Relaxed structures from a DFT study of randomly placed interstitial C atoms in NiSi (Pnma); 12.0 per 100 lattice sites, begun on the site that a DFT search chose

They can include metastable forms, forms that only their symmetry keeps from distorting, and reference structures, such as a clean host or a free molecule. Many lattices were held, and may come from another functional. Learned potentials proposed many of the starting structures, and made any amorphous part.

A periodic cell (23 C, 96 Ni and 96 Si atoms), relaxed in PBEsol with the lattice free:
215
Lattice="-0.0134 7.2791 -11.5742 -10.2241 -6.833 -5.5297 -10.2581 6.8807 5.5349" pbc="T T T"
Ni -10.395 -0.379 -15.086
Si -11.917 1.391 -14.779
Si -14.023 2.881 -13.999
Si -8.481 2.832 -13.785
Ni -10.167 1.359 -13.175
Ni -5.073 4.66 -13.195
Ni -10.123 4.29 -13.105
Ni -15.301 4.584 -13.104
Ni -12.786 1.579 -12.686
Ni -12.747 4.401 -12.618
Ni -7.563 4.555 -12.593
Ni -7.542 1.186 -12.44
Si -11.321 6.29 -12.287
C -17.868 6.562 -12.163
Si -6.037 6.353 -12.02
Si -16.044 6.594 -12.045
Si -11.016 -0.371 -11.923
Si -5.989 2.915 -11.911
Si -11.149 2.88 -11.755
Si -1.334 6.644 -11.812
Si -9.252 1.263 -10.994
Si -9.282 4.49 -10.958
Si -14.346 4.737 -10.966
Si -14.155 0.922 -10.935
Si -4.265 4.628 -10.933
C -2.575 7.947 -10.922
Si -9.336 -2.124 -10.829
Ni -7.834 6.28 -10.641
Ni -12.78 6.382 -10.538
Ni -12.895 2.878 -10.366
Ni -7.678 -0.478 -10.321
Ni -7.683 2.829 -10.328
Ni -18.105 6.279 -10.285
Ni -12.802 -0.908 -10.132
Ni -2.682 6.134 -10.083
Ni -10.37 6.447 -10.127
Ni -15.229 6.901 -10.005
Ni -10.29 -0.281 -9.758
Ni -15.525 3.177 -9.777
Ni -10.259 -3.844 -9.742
Ni -5.225 2.921 -9.671
Ni -5.243 6.318 -9.743
Ni -10.265 2.815 -9.611
Si -7.03 8.036 -9.46
Si -12.031 8.143 -9.365
C -5.207 8.319 -9.398
C -15.226 1.314 -9.312
Si -11.769 4.646 -9.294
C -15.28 5.063 -9.267
Si -6.787 4.646 -9.239
Si -11.992 1.153 -9.114
Si -17.007 8.009 -9.113
Si -1.618 4.529 -9.003
Si -6.435 1.065 -8.944
Si -17.091 4.81 -8.93
Si -11.597 -2.277 -8.83
Si -8.937 6.285 -8.445
Si -8.409 9.79 -8.351
Si -8.433 -0.511 -8.167
Si -13.981 2.476 -8.223
Si -13.896 6.142 -8.242
Si -13.834 9.839 -8.23
C -10.198 10.192 -8.212
Si -8.554 2.941 -8.117
Si -3.492 2.961 -8.15
Si -18.892 6.437 -8.1
Si -13.59 -0.9 -7.969
Si -3.574 6.098 -8.028
C -10.246 -0.89 -7.918
Ni -10.276 8.153 -7.852
C -5.129 -0.143 -7.819
Ni -15.318 8.04 -7.59
Ni -10.228 1.132 -7.523
Ni -10.244 4.443 -7.506
Ni -5.159 4.451 -7.521
Ni -20.42 4.73 -7.532
Ni -5.05 7.84 -7.535
Ni -15.274 0.654 -7.436
Ni -15.26 4.358 -7.444
Ni -10.312 12.015 -7.4
Ni -7.645 7.706 -7.283
Ni -9.982 -2.666 -7.225
Ni -12.753 4.166 -7.208
Ni -7.72 4.962 -7.135
Ni -12.873 7.921 -7.078
Ni -5.097 1.664 -7.029
Ni -12.871 11.71 -6.977
Ni -12.752 1.03 -6.858
Ni -7.65 1.259 -6.892
Ni -7.75 11.506 -6.937
Ni -7.535 -2.048 -6.8
Ni -2.486 4.488 -6.754
Ni -17.886 4.769 -6.808
Ni -12.685 -2.652 -6.733
C -12.741 9.792 -6.679
C -17.788 2.812 -6.555
C -12.808 6.012 -6.539
Si -10.99 6.439 -6.519
C -7.705 9.556 -6.531
Si -10.953 9.932 -6.464
C -2.627 6.53 -6.448
Si -5.866 9.67 -6.418
Si -11.236 -0.73 -6.302
Si -15.999 2.576 -6.302
Si -5.954 6.245 -6.284
Si -16.197 6.267 -6.342
Si -11.209 2.752 -6.215
Si -6.55 3.21 -6.208
Si -10.971 -4.298 -6.056
Si -6.073 -0.297 -6.058
Si -8.998 8.226 -5.543
Si -14.147 4.638 -5.417
Si -14.463 -2.433 -5.293
Si -14.372 0.913 -5.274
Si -9.545 1.085 -5.305
Si -4.293 4.362 -5.253
Si -9.599 4.557 -5.324
Si -14.571 8.069 -5.322
C -7.782 4.366 -5.168
Si -9.561 11.644 -5.229
Si -9.387 -2.628 -5.058
Si -3.753 0.822 -5.126
C -7.54 -2.809 -5.044
C -7.739 0.798 -4.996
Ni -7.727 6.343 -4.823
Ni -12.914 9.779 -4.773
Ni -12.839 -0.953 -4.669
Ni -2.584 2.822 -4.683
Ni -18.02 2.951 -4.673
Ni -12.78 -4.114 -4.59
Ni -12.942 2.767 -4.64
Ni -12.912 6.572 -4.647
Ni -7.838 10.075 -4.627
Ni -7.626 -0.994 -4.4
Ni -7.753 2.598 -4.354
Ni -7.712 -4.607 -4.346
Ni -10.282 6.743 -4.35
Ni -10.336 -0.7 -4.18
Ni -5.154 2.525 -4.165
Ni -15.415 6.096 -4.175
Ni -10.309 9.706 -4.24
Ni -15.511 2.595 -4.09
Ni -5.147 6.14 -4.08
Ni -15.454 -0.628 -4.041
Ni -5.067 -0.63 -3.89
Ni -10.385 2.727 -3.916
Ni -10.218 -4.388 -3.784
Si -6.878 8.06 -3.656
Si -11.941 0.945 -3.621
C -10.364 4.828 -3.626
Si -17.146 1.076 -3.5
Si -16.985 4.537 -3.454
Si -12.186 4.596 -3.479
Si -6.802 4.581 -3.489
Si -1.796 1.006 -3.383
Si -11.863 8.19 -3.447
Si -6.602 -2.733 -3.271
Si -11.592 -2.557 -3.271
Si -6.727 0.88 -3.283
Si -8.916 6.084 -2.609
Si -19.102 2.471 -2.497
Si -3.634 2.735 -2.534
Si -13.568 6.471 -2.456
Si -8.724 9.756 -2.502
Si -13.426 -1.088 -2.45
Si -13.642 2.713 -2.435
C -10.265 -1.186 -2.309
Si -8.652 2.56 -2.256
Si -8.421 -1.014 -2.243
C -15.219 -0.855 -2.158
Si -3.449 -0.786 -2.199
C -15.458 2.957 -2.165
Ni -10.159 0.797 -1.991
Ni -15.368 1.04 -1.896
Ni -5.16 4.484 -1.934
Ni -10.144 7.96 -1.861
Ni -10.198 4.266 -1.76
Ni -15.373 4.831 -1.767
Ni -5.078 0.862 -1.681
Ni -12.69 0.763 -1.47
Ni -7.642 7.725 -1.475
Ni -2.537 1.252 -1.25
Ni -7.713 4.444 -1.276
Ni -12.676 8.324 -1.35
Ni -17.905 1.089 -1.244
Ni -12.863 4.539 -1.194
Ni -7.574 0.837 -1.118
Si -11.07 9.813 -0.793
C -12.801 2.573 -0.699
Si -6.109 2.753 -0.695
C -12.789 6.455 -0.667
Si -10.977 2.478 -0.634
Si -16.523 2.84 -0.558
Si -6.182 6.073 -0.589
Si -10.957 6.157 -0.609
Si -9.308 0.778 0.26
Si -14.018 1.087 0.317
Si -9.389 4.291 0.422
Si -9.207 7.871 0.355
Si -19.512 0.693 0.525
Si -4.367 0.86 0.468
Si -14.614 4.366 0.57
Ni -7.76 2.672 0.982
Ni -7.776 5.988 1.053
Ni -12.823 5.778 1.218
Ni -12.901 2.92 1.251
Ni -10.318 2.328 1.51
Ni -5.249 2.862 1.452
Ni -15.406 2.383 1.601
Ni -10.265 6.085 1.618
C -10.213 8.054 2.045
Si -6.687 4.392 2.298
Si -11.459 4.231 2.353
Si -8.568 5.957 3.254
Ni -10.26 7.461 3.937

A periodic cell (23 C, 96 Ni and 96 Si atoms), relaxed in PBEsol with the lattice free:
215
Lattice="-0.0154 0.0956 -11.4781 -10.2006 -10.4145 0.0721 -10.2452 10.4612 -0.1008" pbc="T T T"
Si -14.535 -2.519 -11.268
Si -9.378 1.114 -11.347
Si -4.025 1.412 -11.235
Si -9.47 -9.283 -11.083
Si -3.969 -2.293 -11.069
C -7.564 1.367 -11.059
Si -9.537 8.011 -11.062
Si -4.393 4.54 -10.954
C -7.731 7.724 -10.989
C -12.735 -2.812 -10.911
Si -9.112 -2.522 -10.878
Si -14.38 0.992 -10.922
C -17.893 1.193 -10.918
Si -14.646 4.424 -10.897
C -12.817 4.457 -10.871
Si -9.397 4.514 -10.863
Si -9.374 -5.847 -10.761
Ni -7.675 -0.593 -10.59
Ni -12.844 -0.801 -10.469
Ni -17.862 -0.713 -10.533
Ni -2.677 -0.44 -10.484
Ni -12.903 6.35 -10.397
Ni -12.875 2.62 -10.262
Ni -7.654 3.178 -10.19
Ni -12.805 -7.345 -10.14
Ni -12.825 -4.627 -10.09
Ni -7.688 -4.357 -10.123
Ni -5.127 -0.22 -10.055
Ni -7.71 5.888 -10.124
Ni -10.464 10 -10.1
Ni -7.831 -7.463 -10.018
Ni -10.283 -0.417 -10.05
Ni -15.366 -0.923 -9.909
Ni -10.358 2.587 -9.949
Ni -15.396 -3.968 -9.79
Ni -5.18 -3.918 -9.811
Ni -5.093 2.746 -9.684
Ni -10.284 -7.693 -9.586
Ni -15.417 2.667 -9.559
Ni -10.351 6.25 -9.633
Ni -10.153 -4.241 -9.376
C -5.089 -2.022 -9.309
Si -6.76 1.163 -9.277
C -10.293 8.227 -9.279
Si -11.947 -2.61 -9.158
Si -17.087 -2.434 -9.204
Si -6.93 -2.367 -9.217
C -10.14 -2.231 -9.244
Si -16.889 0.941 -9.172
Si -11.962 0.9 -9.19
Si -11.741 4.44 -9.188
Si -12.165 8.125 -9.222
Si -1.719 1.124 -9.149
C -15.296 4.707 -9.132
Si -6.385 4.558 -8.903
Si -11.637 -5.988 -8.769
Si -6.855 -5.999 -8.715
Si -19.243 -0.89 -8.304
Si -8.895 -0.919 -8.343
Si -3.799 -0.793 -8.281
Si -13.442 -0.835 -8.181
Si -13.968 5.923 -8.167
Si -13.631 2.599 -8.06
Si -8.35 2.755 -8.058
C -10.183 2.955 -8.066
C -15.241 -0.747 -8.008
Si -3.366 2.693 -8.041
Si -8.599 6.05 -8.026
Si -8.609 -7.797 -7.878
C -15.298 -4.6 -7.937
Si -13.45 -4.464 -7.918
Si -8.411 -4.308 -7.827
Ni -10.168 0.967 -7.749
Ni -15.313 -2.661 -7.615
Ni -5.039 1.107 -7.614
Ni -10.206 -9.488 -7.534
Ni -5.06 -2.723 -7.43
Ni -10.32 7.617 -7.404
Ni -10.058 -2.756 -7.287
Ni -15.337 1.13 -7.346
Ni -10.392 4.776 -7.302
Ni -10.066 -6.052 -7.159
Ni -7.592 0.638 -7.237
Ni -5.015 4.005 -7.206
Ni -15.32 4.124 -7.225
Ni -17.965 -2.247 -7.118
Ni -7.56 -2.278 -6.987
Ni -2.569 -2.216 -6.955
Ni -17.939 0.744 -7.025
Ni -12.588 -2.581 -6.921
Ni -2.498 0.812 -6.939
Ni -12.707 0.89 -6.888
Ni -12.836 4.401 -6.865
Ni -7.633 4.38 -6.659
Ni -12.589 -6.102 -6.553
Ni -7.594 -6.105 -6.525
Si -11.076 -0.802 -6.45
Si -5.869 -0.75 -6.461
Si -16.294 -0.82 -6.422
Si -11.245 2.719 -6.419
C -7.698 6.385 -6.351
Si -11.102 9.634 -6.448
Si -6.152 -4.303 -6.21
Si -5.892 6.047 -6.22
Si -11.132 -7.89 -6.128
Si -16.411 2.547 -6.054
Si -6.298 2.47 -6.119
Si -11.07 -4.325 -6.042
Si -11.528 6.275 -6.007
Si -9.366 0.955 -5.64
Si -14.337 -2.643 -5.436
Si -19.525 0.863 -5.374
Si -4.153 1.037 -5.383
Si -9.127 7.581 -5.364
Si -4.323 -2.558 -5.294
C -7.582 1.213 -5.303
Si -9.103 -2.52 -5.184
Si -14.355 0.946 -5.223
Si -9.489 4.365 -5.17
C -12.78 7.512 -5.173
Si -14.447 4.353 -5.138
Si -14.321 -6.08 -5.036
Si -9.233 -6.098 -4.973
Ni -12.872 -0.839 -4.908
Ni -7.681 -0.737 -4.858
Ni -18.037 -0.916 -4.849
Ni -2.545 -0.85 -4.667
Ni -12.809 -4.263 -4.616
Ni -2.587 2.588 -4.571
Ni -12.815 2.766 -4.605
Ni -18 2.58 -4.535
Ni -7.737 5.852 -4.464
Ni -7.707 -4.37 -4.444
Ni -7.772 3.01 -4.445
Ni -15.459 -1.109 -4.343
Ni -5.133 -0.597 -4.288
Ni -10.325 -0.517 -4.32
Ni -10.345 2.367 -4.254
Ni -10.31 9.519 -4.242
Ni -5.263 -4.214 -4.062
Ni -12.816 5.749 -4.126
Ni -10.236 -7.999 -3.963
Ni -15.329 -4.24 -3.999
Ni -15.314 2.59 -3.859
Ni -5.122 2.672 -3.941
Ni -10.23 6.117 -3.876
Ni -10.15 -4.192 -3.847
Si -6.718 1.005 -3.573
Si -11.809 7.862 -3.555
Si -17.025 -2.595 -3.501
Si -12 -2.404 -3.483
C -5.134 -2.355 -3.495
C -10.149 -2.284 -3.469
C -15.296 0.658 -3.494
Si -17.141 0.753 -3.471
Si -12.031 0.841 -3.53
Si -1.58 0.808 -3.5
C -10.25 -6.089 -3.367
Si -6.99 -2.428 -3.411
C -15.459 4.474 -3.394
Si -12.059 -6.014 -3.304
Si -11.396 4.171 -3.326
Si -6.627 4.417 -3.171
Si -7.046 -6.153 -3.11
Si -8.934 -0.969 -2.568
Si -18.917 -0.897 -2.639
Si -13.987 -0.642 -2.63
Si -3.78 -1.097 -2.462
Si -13.635 -4.206 -2.367
Si -3.539 2.633 -2.356
Si -13.501 2.671 -2.263
Si -8.38 2.721 -2.289
C -10.234 2.889 -2.348
Si -14.35 5.695 -2.263
Si -8.452 6.146 -2.299
Si -8.617 -7.892 -2.212
Si -8.373 -4.3 -2.104
Ni -15.245 -2.575 -1.958
Ni -10.19 0.917 -2.034
Ni -5.093 0.934 -1.943
Ni -10.158 -9.49 -1.79
Ni -10.154 7.752 -1.829
Ni -5.018 4.591 -1.685
Ni -5.147 -2.851 -1.586
Ni -15.228 1.194 -1.593
Ni -10.184 -5.698 -1.467
Ni -10.109 -2.819 -1.523
Ni -7.626 0.62 -1.505
Ni -15.412 3.85 -1.481
Ni -10.005 4.653 -1.527
Ni -12.806 7.298 -1.538
Ni -2.559 0.61 -1.396
Ni -17.752 -2.287 -1.334
Ni -12.72 -2.22 -1.349
Ni -17.815 0.538 -1.326
Ni -12.577 4.646 -1.332
Ni -7.619 -2.287 -1.202
Ni -12.722 0.753 -1.223
Ni -12.79 -5.976 -1.08
Ni -7.491 4.408 -0.964
Ni -7.686 -6.196 -0.882
C -2.623 -1.288 -0.82
Si -11.042 9.615 -0.804
Si -16.03 -0.788 -0.687
Si -11.021 -0.782 -0.698
Si -5.889 -0.84 -0.709
C -2.576 2.443 -0.67
Si -11.31 2.68 -0.658
Si -6.249 2.473 -0.517
Si -6.326 6.334 -0.498
Si -10.963 -7.599 -0.418
Si -6.19 -4.479 -0.434
Si -11.501 -4.146 -0.38
Si -11.104 6.178 -0.369
Si -16.578 2.379 -0.227

A periodic cell (23 C, 96 Ni and 96 Si atoms), relaxed in PBEsol with the lattice free:
215
Lattice="5.1176 -0.3935 -11.3821 10.2363 7.2197 5.9269 5.1157 -14.041 -0.471" pbc="T T T"
Si 6.309 -2.906 -11.214
C 7.719 -6.222 -10.886
Ni 7.638 -8.254 -10.567
Ni 7.56 -1.013 -10.278
Ni 7.571 -4.443 -10.059
Ni 10.197 -11.611 -9.962
Ni 10.158 -8.353 -9.956
Ni 5.031 -1.628 -9.851
C 10.32 -13.779 -9.731
Ni 10.073 -4.639 -9.488
Si 8.53 -10.031 -9.421
Si 13.995 -10.006 -9.2
Si 8.535 -6.531 -9.206
Si 8.482 0.601 -9.054
Si 8.445 -2.723 -8.956
Si 11.863 -8.328 -8.454
Si 11.994 -11.463 -8.36
Si 6.779 -8.25 -8.291
Si 6.478 -0.95 -8.175
Si 6.714 -4.518 -7.954
Si 11.781 -1.186 -7.987
Ni 10.343 -13.105 -7.853
Si 12.036 -4.718 -7.927
C 10.227 2.607 -7.914
Ni 10.215 -9.935 -7.835
Ni 10.262 -6.709 -7.807
Ni 15.556 -9.694 -7.557
C 10.242 -4.735 -7.56
Ni 10.281 0.589 -7.609
Ni 15.353 -6.186 -7.501
Ni 5.191 -2.868 -7.443
Ni 10.178 -2.717 -7.403
Ni 7.667 -10.195 -7.282
Ni 12.85 -6.746 -7.19
Ni 7.675 -6.461 -7.063
Ni 12.933 -9.758 -7.047
Ni 12.945 4.041 -6.972
Ni 12.851 0.571 -6.868
Ni 7.664 -2.485 -6.785
Ni 7.697 0.611 -6.831
Ni 12.803 -2.818 -6.661
C 17.966 -8.234 -6.559
Si 9.321 -11.635 -6.53
Si 9.049 -8.359 -6.48
Si 14.588 -8.1 -6.385
Si 9.223 2.353 -6.321
Si 14.03 -4.751 -6.231
Si 8.93 -4.448 -6.243
Si 4.547 -0.953 -6.239
Si 9.33 -0.954 -6.187
Si 14.389 2.411 -6.237
Si 14.378 -1.074 -6.104
Si 11.147 -9.87 -5.671
Si 10.864 -6.416 -5.579
Si 5.903 -6.407 -5.473
C 7.663 -9.606 -5.438
C 12.656 -6.009 -5.357
Si 16.187 -6.091 -5.334
Si 11.201 0.669 -5.345
Si 5.866 -2.816 -5.174
Si 10.975 -2.715 -5.174
Si 16.298 -2.626 -5.225
Si 6.1 0.773 -5.178
Si 16.14 0.82 -5.211
Ni 12.749 -8.09 -4.954
Si 11.511 4.463 -5.033
Ni 7.594 -11.607 -4.924
C 7.703 -3.09 -4.885
Ni 7.573 -7.762 -4.778
Ni 17.825 -4.493 -4.762
Ni 17.903 -7.777 -4.687
Ni 7.613 2.458 -4.697
Ni 12.696 2.514 -4.736
Ni 7.525 -5.067 -4.574
Ni 7.629 -0.999 -4.583
Ni 12.673 -1.021 -4.61
Ni 12.637 -4.145 -4.482
Ni 2.513 -0.98 -4.484
Ni 10.139 -11.581 -4.379
Ni 10.2 -8.307 -4.37
Ni 5.008 -8.245 -4.294
Ni 10.167 2.287 -4.253
Ni 15.398 -8.04 -4.163
Ni 10.063 -4.732 -4.193
Ni 15.228 -4.251 -4.15
Ni 5.069 -4.66 -4.094
Ni 5.059 -0.901 -4.012
Ni 10.176 -0.92 -3.95
Ni 15.295 2.875 -3.984
Si 13.622 -9.899 -3.892
Ni 15.294 -0.98 -3.906
Si 8.552 -9.845 -3.754
C 15.237 -6.176 -3.669
Si 13.418 -6.191 -3.643
C 15.211 0.981 -3.611
Si 3.66 -2.895 -3.548
Si 8.876 -6.544 -3.428
Si 18.752 -6.091 -3.446
Si 8.632 0.797 -3.427
Si 13.41 0.832 -3.388
C 10.355 4.048 -3.393
Si 8.845 -2.817 -3.341
Si 13.711 -2.588 -3.308
Si 3.455 0.748 -3.308
Si 13.601 4.209 -3.275
Si 6.663 -11.479 -2.678
Si 12.15 -8.145 -2.718
Si 6.892 -7.933 -2.653
Si 16.792 -4.584 -2.56
Si 17.14 -7.936 -2.501
C 10.326 -7.763 -2.51
C 5.077 -7.614 -2.457
Si 6.706 2.535 -2.51
Si 11.592 2.68 -2.503
Si 6.897 -4.523 -2.384
Si 11.918 -4.236 -2.396
Si 1.558 -1.012 -2.393
Si 11.903 -0.871 -2.36
C 10.074 -4.072 -2.286
Si 7.096 -0.855 -2.343
Ni 10.302 -9.765 -2.194
Ni 5.139 -9.684 -2.114
C 5.311 -1.26 -2.146
Ni 15.456 -6.445 -1.78
Ni 10.334 -5.985 -1.788
Ni 15.402 -2.684 -1.829
Ni 5.23 0.724 -1.799
Ni 10.337 0.777 -1.787
Ni 12.936 -10.052 -1.672
Ni 5.188 -5.844 -1.671
Ni 5.199 -3.172 -1.699
Ni 15.401 0.769 -1.733
Ni 10.219 -2.207 -1.567
Ni 7.712 -9.674 -1.532
Ni 12.883 -6.392 -1.478
Ni 2.658 -3.024 -1.499
Ni 10.343 4.589 -1.486
Ni 7.811 -6.404 -1.273
Ni 7.866 1.15 -1.256
Ni 17.972 -6.092 -1.211
Ni 7.702 -2.664 -1.1
Ni 2.544 0.62 -1.144
Ni 12.849 0.958 -1.146
Ni 12.849 3.985 -1.133
C 7.68 -11.595 -1.024
Si 9.526 -11.544 -1.041
Ni 12.835 -2.543 -1.027
Si 4.205 -8.003 -0.776
Si 9.414 -8.039 -0.822
C 12.785 -4.573 -0.759
C 2.532 -1.258 -0.724
Si 14.177 -8.137 -0.621
Si 9.051 -4.464 -0.604
Si 14.637 -4.534 -0.646
Si 14.379 -0.895 -0.551
Si 4.355 -1.168 -0.534
Si 9.608 2.601 -0.534
Si 9.071 -0.675 -0.357
Si 14.507 2.539 -0.43
C 12.997 5.878 -0.421
Si 3.932 -4.539 -0.323
Si 6.202 -12.779 0.084
Si 11.042 -9.712 0.075
Si 6.013 -9.567 0.124
C 12.856 -9.45 0.216
Si 11.431 -5.998 0.312
Si 16.082 -2.639 0.319
Si 16.252 -6.115 0.436
Si 5.891 0.76 0.407
Si 6.018 -2.719 0.545
Si 11.1 -2.46 0.537
Si 11.202 0.865 0.478
Si 5.777 -5.993 0.561
C 7.616 -6.041 0.562
C 7.719 0.74 0.611
Si 11.384 4.459 0.641
Ni 7.685 -11.008 0.828
Ni 7.739 -8.079 0.759
Ni 12.786 -7.656 1.148
Ni 12.718 -4.137 1.086
Ni 12.765 -0.783 1.078
Ni 12.812 2.516 1.115
Ni 7.787 2.628 1.06
Ni 7.579 -4.202 1.276
Ni 7.531 -1.062 1.273
Ni 10.303 -7.901 1.385
Ni 10.15 -4.557 1.448
Ni 15.304 -7.897 1.508
Ni 15.289 -4.326 1.641
Ni 5.075 2.473 1.617
Ni 5.004 -0.9 1.668
Ni 10.328 2.617 1.745
Ni 10.202 -0.754 1.812
Si 8.719 -6.287 2.11
C 10.245 -2.765 2.223
Si 13.725 -5.954 2.259
Si 8.672 0.891 2.332
Si 8.753 4.33 2.328
Si 13.618 -2.566 2.352
Si 13.938 0.78 2.452
Si 8.444 -2.558 2.577
Si 11.765 -7.508 3.238
Si 11.648 -4.05 3.195
Si 11.935 -0.716 3.279
Si 11.976 2.545 3.28
Si 6.93 2.717 3.284
Ni 15.335 -5.896 3.861
Ni 10.406 4.323 3.897
Ni 10.323 -2.201 4.048
Ni 10.266 1.027 4.013
Ni 12.782 -5.781 4.504
Ni 12.818 -2.47 4.553
Ni 12.849 0.828 4.563
Si 14.428 -4.153 5.087
Si 9.58 6.16 5.218
